Relaxed crystal structures

Sc3VN4 (Cmmm), relaxed in r2SCAN:
{"group": "Cmmm", "cell": {"a": 6.218, "b": 8.851, "c": 3.101}, "sites": [["Sc", "2a", 0, 0, 0], ["Sc", "4f", 0.25, 0.25, 0.5], ["V", "2b", 0.5, 0, 0], ["N", "4h", 0.2612, 0, 0.5], ["N", "4i", 0, 0.252, 0]]}

ZrTaN (P4/nmm), relaxed in r2SCAN:
{"group": "P4/nmm", "origin": 2, "cell": {"a": 3.279, "c": 15.871}, "sites": [["Zr", "2c", 0.25, 0.25, 0.2185], ["Zr", "2c", 0.25, 0.25, 0.9247], ["Ta", "2c", 0.25, 0.25, 0.4487], ["Ta", "2c", 0.25, 0.25, 0.6526], ["N", "2c", 0.25, 0.25, 0.7876], ["N", "2c", 0.25, 0.25, 0.0707]]}

Sc3TiN4 (R-3m), relaxed in r2SCAN:
{"group": "R-3m", "cell": {"a": 3.122, "c": 30.733}, "sites": [["Ti", "3a", 0, 0, 0], ["Sc", "3b", 0, 0, 0.5], ["Sc", "6c", 0, 0, 0.2513], ["N", "6c", 0, 0, 0.124], ["N", "6c", 0, 0, 0.3718]]}
